Relaxed structures from a DFT study of interstitial Cu at the 90° Shockley partial in Si (Fd-3m)

They can include metastable forms and reference structures, such as a clean host or a free molecule. Learned potentials proposed many of the starting structures, and made any amorphous part.

The defect in the dipole's cell (CuSi576, charge +1), relaxed in r2SCAN:
577
Lattice="18.8433 -18.9121 -0.0004 21.0148 18.9121 -0.0003 0 0 15.3992" pbc="T T T"
Si 23.084 -12.99 0.045
Si 18.672 -12.201 0.042
Si 25.256 -12.156 0.036
Si 11.927 -9.85 0.036
Si 14.168 -9.051 0.002
Si 9.706 -5.786 0.049
Si 26.254 9.063 0.002
Si 28.493 9.86 0.035
Si 15.173 12.166 0.035
Si 21.755 12.213 0.042
Si 17.346 12.997 0.044
Si 21.008 -16.151 0.106
Si 16.559 -15.348 0.098
Si 16.457 -12.989 0.051
Si 7.476 -6.652 0.055
Si 9.697 -3.37 0.07
Si 31.792 -2.901 0.119
Si 5.069 -2.747 0.112
Si 35.363 2.75 0.107
Si 8.646 2.898 0.128
Si 30.722 3.371 0.061
Si 4.341 3.569 0.104
Si 30.709 5.798 0.061
Si 32.947 6.659 0.054
Si 23.97 13 0.051
Si 17.251 15.348 0.101
Si 23.873 15.36 0.097
Si 19.425 16.16 0.106
Si 37.955 -0.394 0.197
Si 2.483 0.404 0.199
Si 4.74 -0.391 0.265
Si 35.699 0.397 0.261
Si 31.387 -0.616 0.51
Si 9.09 0.62 0.534
Si 29.109 -0.576 1.37
Si 11.36 0.629 1.422
Si 15.743 -0.395 1.686
Si 22.404 -0.389 1.745
Si 18.005 0.395 1.747
Si 24.665 0.403 1.672
Si 26.38 -5.912 1.84
Si 26.446 -3.568 1.799
Si 13.149 -3.473 1.823
Si 19.898 -3.543 1.822
Si 28.665 -2.868 1.801
Si 15.449 -2.741 1.815
Si 22.134 -2.738 1.809
Si 18.283 2.744 1.811
Si 24.949 2.744 1.814
Si 11.775 2.911 1.782
Si 27.243 3.494 1.825
Si 13.989 3.597 1.799
Si 20.518 3.552 1.822
Si 14.052 5.936 1.839
Si 15.293 -9.839 1.931
Si 21.95 -9.84 1.916
Si 28.521 -9.796 1.862
Si 17.526 -9.056 1.918
Si 24.147 -9.031 1.905
Si 30.74 -6.784 1.857
Si 17.558 -6.692 1.874
Si 24.171 -6.684 1.862
Si 13.086 -5.854 1.879
Si 19.792 -5.902 1.863
Cu 29.543 1.91 1.858
Si 20.627 5.911 1.864
Si 27.337 5.876 1.879
Si 16.258 6.703 1.862
Si 22.859 6.704 1.874
Si 9.686 6.799 1.858
Si 16.282 9.046 1.905
Si 22.896 9.067 1.918
Si 11.904 9.81 1.862
Si 18.478 9.853 1.916
Si 25.127 9.851 1.931
Si 17.698 -16.143 2.03
Si 19.894 -15.347 2.023
Si 13.089 -13.014 1.986
Si 19.788 -12.991 1.973
Si 15.32 -12.211 1.971
Si 21.986 -12.195 1.964
Si 10.815 -9.024 1.962
Si 10.828 -6.618 1.962
Si 32.921 -5.986 1.966
Si 6.319 -5.885 1.986
Si 32.867 -3.654 2.039
Si 6.246 -3.512 2.024
Si 35.001 -2.772 2.038
Si 8.467 -2.648 2.031
Si 5.438 2.769 2.039
Si 34.203 3.528 2.023
Si 7.567 3.662 2.041
Si 7.507 5.993 1.967
Si 29.591 6.636 1.967
Si 29.609 9.042 1.962
Si 18.444 12.206 1.964
Si 25.107 12.222 1.971
Si 20.641 13.003 1.973
Si 20.538 15.358 2.023
Si 22.734 16.153 2.03
Si 1.414 -0.399 2.118
Si 39.021 0.41 2.117
Si 31.98 2.625 2.06
Si 34.653 -0.427 2.215
Si 5.807 0.423 2.213
Si 8.087 -0.31 2.393
Si 32.375 0.286 2.396
Si 12.374 -0.304 3.416
Si 28.033 0.342 3.446
Si 25.736 -0.392 3.573
Si 14.668 0.406 3.586
Si 29.661 -3.744 3.742
Si 16.551 -3.539 3.747
Si 23.201 -3.528 3.738
Si 18.813 -2.751 3.743
Si 25.426 -2.738 3.716
Si 12.026 -2.646 3.739
Si 19.08 -0.4 3.679
Si 21.335 0.409 3.678
Si 14.996 2.75 3.715
Si 21.601 2.76 3.744
Si 17.218 3.539 3.739
Si 23.861 3.554 3.748
Si 10.773 3.758 3.733
Si 18.639 -9.841 3.848
Si 25.226 -9.823 3.834
Si 20.854 -9.047 3.836
Si 27.423 -9.048 3.788
Si 14.198 -6.667 3.809
Si 20.885 -6.689 3.793
Si 27.426 -6.727 3.769
Si 29.645 -6.051 3.768
Si 16.453 -5.902 3.794
Si 23.1 -5.885 3.782
Si 28.336 2.695 3.806
Si 17.322 5.896 3.782
Si 23.965 5.915 3.794
Si 10.779 6.063 3.771
Si 12.997 6.741 3.769
Si 19.536 6.7 3.793
Si 26.218 6.681 3.81
Si 13.002 9.061 3.789
Si 19.571 9.058 3.836
Si 15.199 9.833 3.834
Si 21.785 9.853 3.848
Si 16.559 -15.348 3.946
Si 16.457 -12.989 3.903
Si 23.083 -12.99 3.895
Si 18.673 -12.201 3.892
Si 25.256 -12.157 3.885
Si 11.929 -9.847 3.886
Si 14.169 -9.049 3.852
Si 7.476 -6.652 3.905
Si 9.707 -5.786 3.899
Si 9.697 -3.37 3.919
Si 30.726 3.381 3.944
Si 30.714 5.803 3.898
Si 32.949 6.663 3.908
Si 26.254 9.063 3.851
Si 28.493 9.86 3.887
Si 15.173 12.166 3.886
Si 21.755 12.213 3.892
Si 17.346 12.997 3.896
Si 23.97 13 3.901
Si 23.873 15.36 3.947
Si 21.008 -16.151 3.956
Si 31.791 -2.897 3.981
Si 5.069 -2.747 3.962
Si 2.483 0.404 4.049
Si 35.363 2.751 3.968
Si 8.646 2.898 3.978
Si 4.341 3.569 3.954
Si 17.251 15.348 3.956
Si 19.425 16.16 3.957
Si 4.74 -0.391 4.114
Si 37.956 -0.394 4.051
Si 35.701 0.398 4.119
Si 31.35 -0.622 4.384
Si 9.09 0.62 4.383
Si 29.082 -0.613 5.27
Si 11.36 0.629 5.271
Si 15.743 -0.395 5.536
Si 24.678 0.409 5.537
Si 26.434 -3.583 5.649
Si 28.648 -2.894 5.633
Si 22.414 -0.386 5.594
Si 18.005 0.395 5.597
Si 11.775 2.911 5.632
Si 13.989 3.597 5.648
Si 28.52 -9.797 5.711
Si 30.74 -6.785 5.706
Si 17.56 -6.691 5.723
Si 24.165 -6.692 5.711
Si 13.086 -5.853 5.729
Si 19.793 -5.9 5.713
Si 26.371 -5.922 5.688
Si 13.149 -3.472 5.672
Si 19.9 -3.541 5.671
Si 15.449 -2.74 5.665
Si 22.137 -2.734 5.66
Si 18.282 2.744 5.661
Si 24.954 2.755 5.671
Si 27.239 3.522 5.736
Si 20.517 3.552 5.673
Si 14.052 5.935 5.689
Si 20.627 5.911 5.714
Si 27.333 5.893 5.739
Si 16.258 6.703 5.712
Si 22.859 6.704 5.725
Si 9.685 6.799 5.707
Si 11.903 9.81 5.711
Si 13.092 -13.017 5.838
Si 19.787 -12.992 5.823
Si 15.319 -12.209 5.821
Si 21.985 -12.197 5.813
Si 15.295 -9.838 5.781
Si 21.947 -9.843 5.766
Si 17.527 -9.054 5.767
Si 10.816 -9.022 5.813
Si 24.144 -9.036 5.754
Si 10.828 -6.618 5.812
Si 32.921 -5.987 5.817
Si 6.319 -5.885 5.836
Si 7.507 5.993 5.816
Si 29.598 6.632 5.818
Si 16.282 9.046 5.755
Si 29.612 9.038 5.812
Si 22.897 9.067 5.768
Si 18.478 9.852 5.767
Si 25.128 9.851 5.781
Si 18.444 12.206 5.815
Si 25.107 12.221 5.82
Si 20.641 13.003 5.823
Si 17.696 -16.143 5.881
Si 19.893 -15.348 5.873
Si 32.868 -3.657 5.894
Si 6.246 -3.512 5.874
Si 34.995 -2.764 5.89
Si 8.467 -2.648 5.881
Si 31.964 2.644 5.897
Si 5.438 2.769 5.889
Si 34.181 3.523 5.875
Si 7.566 3.661 5.891
Si 20.538 15.359 5.874
Si 22.734 16.153 5.88
Si 1.415 -0.399 5.968
Si 39.023 0.41 5.969
Si 34.63 -0.418 6.064
Si 5.807 0.422 6.063
Si 8.087 -0.31 6.243
Si 32.349 0.31 6.245
Si 12.374 -0.303 7.266
Si 28.048 0.316 7.261
Si 25.755 -0.397 7.434
Si 14.667 0.407 7.436
Si 19.082 -0.4 7.527
Si 21.338 0.41 7.527
Si 27.422 -9.049 7.638
Si 20.885 -6.69 7.643
Si 27.426 -6.729 7.617
Si 29.644 -6.051 7.619
Si 16.454 -5.901 7.643
Si 23.099 -5.886 7.631
Si 29.653 -3.745 7.583
Si 16.552 -3.538 7.596
Si 23.202 -3.53 7.589
Si 18.814 -2.75 7.592
Si 25.425 -2.74 7.565
Si 12.026 -2.645 7.589
Si 28.403 2.653 7.606
Si 14.995 2.75 7.565
Si 21.601 2.761 7.594
Si 17.217 3.54 7.589
Si 23.859 3.555 7.603
Si 10.772 3.758 7.582
Si 17.322 5.896 7.632
Si 23.966 5.917 7.645
Si 10.779 6.063 7.62
Si 12.997 6.741 7.618
Si 19.536 6.7 7.643
Si 13.001 9.061 7.638
Si 23.083 -12.991 7.745
Si 18.672 -12.201 7.742
Si 25.255 -12.158 7.735
Si 11.931 -9.846 7.736
Si 18.639 -9.841 7.697
Si 25.225 -9.824 7.684
Si 14.17 -9.047 7.702
Si 20.854 -9.048 7.686
Si 14.199 -6.666 7.659
Si 9.707 -5.786 7.749
Si 26.217 6.691 7.669
Si 19.571 9.058 7.686
Si 26.253 9.068 7.705
Si 15.199 9.832 7.685
Si 21.785 9.853 7.698
Si 28.495 9.86 7.737
Si 15.173 12.164 7.736
Si 21.755 12.213 7.742
Si 17.345 12.999 7.745
Si 21.007 -16.151 7.806
Si 16.556 -15.348 7.797
Si 16.456 -12.988 7.752
Si 7.477 -6.653 7.755
Si 9.697 -3.37 7.769
Si 31.782 -2.891 7.827
Si 5.069 -2.747 7.812
Si 35.36 2.756 7.813
Si 8.646 2.898 7.828
Si 30.73 3.383 7.777
Si 4.34 3.569 7.804
Si 30.721 5.799 7.753
Si 32.951 6.667 7.756
Si 23.97 13 7.751
Si 17.249 15.351 7.805
Si 23.873 15.36 7.797
Si 19.423 16.161 7.806
Si 37.95 -0.394 7.898
Si 2.485 0.404 7.899
Si 4.742 -0.392 7.965
Si 35.693 0.401 7.965
Si 31.339 -0.614 8.233
Si 9.09 0.62 8.233
Si 29.067 -0.619 9.112
Si 11.36 0.629 9.121
Si 15.743 -0.395 9.385
Si 22.413 -0.386 9.445
Si 18.005 0.395 9.446
Si 24.674 0.407 9.381
Si 26.37 -5.925 9.538
Si 26.433 -3.587 9.497
Si 13.149 -3.472 9.522
Si 19.9 -3.541 9.521
Si 28.648 -2.899 9.481
Si 15.45 -2.741 9.515
Si 22.136 -2.735 9.509
Si 18.281 2.744 9.51
Si 24.968 2.751 9.515
Si 11.775 2.911 9.482
Si 27.266 3.489 9.526
Si 13.989 3.598 9.499
Si 20.515 3.552 9.522
Si 14.051 5.937 9.54
Si 15.295 -9.837 9.631
Si 21.947 -9.844 9.616
Si 28.52 -9.797 9.561
Si 17.527 -9.054 9.617
Si 24.143 -9.037 9.604
Si 30.739 -6.787 9.555
Si 17.56 -6.691 9.573
Si 24.164 -6.694 9.561
Si 13.086 -5.853 9.579
Si 19.793 -5.9 9.563
Si 20.627 5.911 9.564
Si 27.338 5.869 9.58
Si 16.258 6.702 9.562
Si 22.858 6.705 9.574
Si 9.685 6.798 9.557
Si 16.282 9.045 9.604
Si 22.896 9.068 9.618
Si 11.903 9.809 9.561
Si 18.477 9.853 9.616
Si 25.127 9.855 9.633
Si 17.694 -16.142 9.73
Si 19.891 -15.348 9.723
Si 13.094 -13.015 9.686
Si 19.786 -12.993 9.673
Si 15.32 -12.207 9.671
Si 21.984 -12.198 9.663
Si 10.815 -9.023 9.662
Si 10.828 -6.618 9.662
Si 32.919 -5.986 9.665
Si 6.32 -5.885 9.686
Si 32.864 -3.656 9.737
Si 6.247 -3.513 9.724
Si 34.992 -2.762 9.738
Si 8.467 -2.648 9.731
Si 31.964 2.656 9.736
Si 5.438 2.769 9.739
Si 34.183 3.525 9.724
Si 7.566 3.661 9.74
Si 7.507 5.993 9.666
Si 29.596 6.632 9.664
Si 29.611 9.036 9.662
Si 18.444 12.207 9.663
Si 25.107 12.224 9.671
Si 20.64 13.003 9.673
Si 20.538 15.359 9.722
Si 22.734 16.153 9.729
Si 1.414 -0.399 9.816
Si 39.021 0.411 9.815
Si 34.626 -0.416 9.911
Si 5.807 0.423 9.913
Si 8.087 -0.31 10.093
Si 32.347 0.319 10.088
Si 12.374 -0.304 11.116
Si 28.044 0.314 11.1
Si 25.751 -0.398 11.278
Si 14.668 0.406 11.286
Si 29.653 -3.75 11.43
Si 16.552 -3.539 11.446
Si 23.202 -3.531 11.438
Si 18.813 -2.751 11.442
Si 25.424 -2.741 11.412
Si 12.026 -2.646 11.439
Si 19.08 -0.4 11.377
Si 21.334 0.409 11.375
Si 14.995 2.75 11.415
Si 28.401 2.653 11.432
Si 21.602 2.76 11.442
Si 17.217 3.539 11.439
Si 23.861 3.553 11.441
Si 10.773 3.759 11.433
Si 18.638 -9.841 11.547
Si 25.225 -9.825 11.534
Si 27.422 -9.05 11.488
Si 20.853 -9.048 11.536
Si 14.199 -6.666 11.508
Si 20.884 -6.69 11.493
Si 27.425 -6.73 11.467
Si 29.644 -6.054 11.469
Si 16.453 -5.901 11.493
Si 23.099 -5.887 11.481
Si 17.322 5.896 11.482
Si 23.966 5.915 11.492
Si 10.778 6.064 11.47
Si 12.996 6.743 11.47
Si 19.536 6.7 11.493
Si 26.219 6.685 11.504
Si 13 9.065 11.491
Si 19.571 9.058 11.536
Si 15.199 9.832 11.534
Si 21.784 9.853 11.548
Si 16.555 -15.348 11.648
Si 16.456 -12.988 11.601
Si 23.083 -12.991 11.594
Si 18.672 -12.201 11.592
Si 25.255 -12.158 11.585
Si 11.931 -9.847 11.585
Si 14.17 -9.047 11.551
Si 7.476 -6.654 11.605
Si 9.707 -5.786 11.599
Si 9.697 -3.37 11.619
Si 30.728 3.382 11.621
Si 30.721 5.797 11.6
Si 32.951 6.666 11.604
Si 26.254 9.064 11.551
Si 28.495 9.858 11.586
Si 15.172 12.164 11.583
Si 21.755 12.213 11.592
Si 17.344 12.999 11.594
Si 23.969 13.001 11.602
Si 23.873 15.36 11.647
Si 21.007 -16.152 11.656
Si 31.781 -2.894 11.672
Si 5.069 -2.747 11.662
Si 37.953 -0.394 11.745
Si 2.484 0.404 11.748
Si 35.358 2.756 11.662
Si 8.646 2.898 11.678
Si 4.34 3.568 11.654
Si 17.249 15.351 11.65
Si 19.424 16.161 11.655
Si 4.741 -0.391 11.814
Si 35.698 0.402 11.808
Si 31.342 -0.616 12.073
Si 9.091 0.62 12.083
Si 29.068 -0.624 12.943
Si 11.361 0.629 12.971
Si 15.742 -0.395 13.235
Si 24.669 0.404 13.224
Si 26.433 -3.587 13.344
Si 28.647 -2.9 13.327
Si 22.408 -0.387 13.293
Si 18.005 0.395 13.296
Si 11.775 2.911 13.331
Si 27.243 3.508 13.33
Si 13.989 3.597 13.348
Si 28.52 -9.796 13.412
Si 30.736 -6.778 13.411
Si 17.559 -6.691 13.423
Si 24.164 -6.694 13.41
Si 13.086 -5.854 13.429
Si 19.793 -5.901 13.413
Si 26.371 -5.925 13.387
Si 13.149 -3.473 13.372
Si 19.9 -3.542 13.371
Si 15.449 -2.741 13.365
Si 22.136 -2.736 13.359
Si 18.282 2.744 13.36
Si 24.955 2.749 13.361
Si 20.517 3.552 13.371
Si 14.052 5.936 13.389
Si 20.628 5.911 13.413
Si 27.334 5.881 13.427
Si 16.258 6.703 13.412
Si 22.86 6.704 13.422
Si 9.685 6.8 13.408
Si 11.902 9.815 13.415
Si 13.091 -13.017 13.534
Si 19.787 -12.993 13.523
Si 15.319 -12.209 13.521
Si 21.984 -12.198 13.513
Si 15.294 -9.838 13.481
Si 21.947 -9.844 13.466
Si 17.527 -9.054 13.467
Si 10.815 -9.024 13.511
Si 24.143 -9.037 13.454
Si 10.828 -6.619 13.512
Si 32.921 -5.989 13.514
Si 6.319 -5.885 13.535
Si 7.507 5.994 13.516
Si 29.597 6.627 13.512
Si 16.282 9.046 13.454
Si 29.611 9.035 13.513
Si 22.897 9.067 13.467
Si 18.477 9.853 13.466
Si 25.128 9.851 13.481
Si 18.444 12.206 13.512
Si 25.107 12.221 13.52
Si 20.641 13.003 13.522
Si 17.696 -16.143 13.579
Si 19.893 -15.348 13.573
Si 32.869 -3.659 13.58
Si 6.246 -3.512 13.574
Si 34.996 -2.765 13.586
Si 8.467 -2.648 13.581
Si 31.962 2.641 13.577
Si 5.438 2.769 13.589
Si 34.179 3.524 13.576
Si 7.567 3.662 13.59
Si 20.538 15.359 13.571
Si 22.734 16.153 13.579
Si 1.414 -0.399 13.667
Si 39.022 0.41 13.664
Si 34.64 -0.418 13.755
Si 5.807 0.423 13.763
Si 8.087 -0.31 13.943
Si 32.364 0.311 13.922
Si 28.024 0.298 14.921
Si 12.374 -0.304 14.966
Si 25.734 -0.408 15.124
Si 14.668 0.406 15.136
Si 19.079 -0.4 15.227
Si 21.334 0.409 15.225
Si 28.34 2.65 15.246
Si 27.423 -9.046 15.339
Si 20.884 -6.691 15.343
Si 27.426 -6.725 15.318
Si 29.642 -6.037 15.327
Si 16.452 -5.903 15.343
Si 23.099 -5.889 15.331
Si 29.652 -3.725 15.287
Si 16.551 -3.54 15.296
Si 23.199 -3.534 15.288
Si 18.812 -2.752 15.292
Si 25.423 -2.748 15.262
Si 12.025 -2.646 15.289
Si 14.996 2.75 15.265
Si 21.601 2.76 15.292
Si 17.218 3.54 15.289
Si 23.861 3.554 15.293
Si 10.773 3.758 15.282
Si 17.322 5.896 15.331
Si 23.965 5.916 15.343
Si 10.779 6.064 15.32
Si 12.997 6.741 15.318
Si 19.536 6.7 15.342
Si 13.001 9.061 15.339
Si 18.638 -9.842 15.397
Si 25.227 -9.822 15.384
Si 20.854 -9.049 15.386
Si 14.197 -6.668 15.358
Si 26.218 6.682 15.358
Si 19.571 9.058 15.386
Si 15.199 9.833 15.384
Si 21.785 9.853 15.397
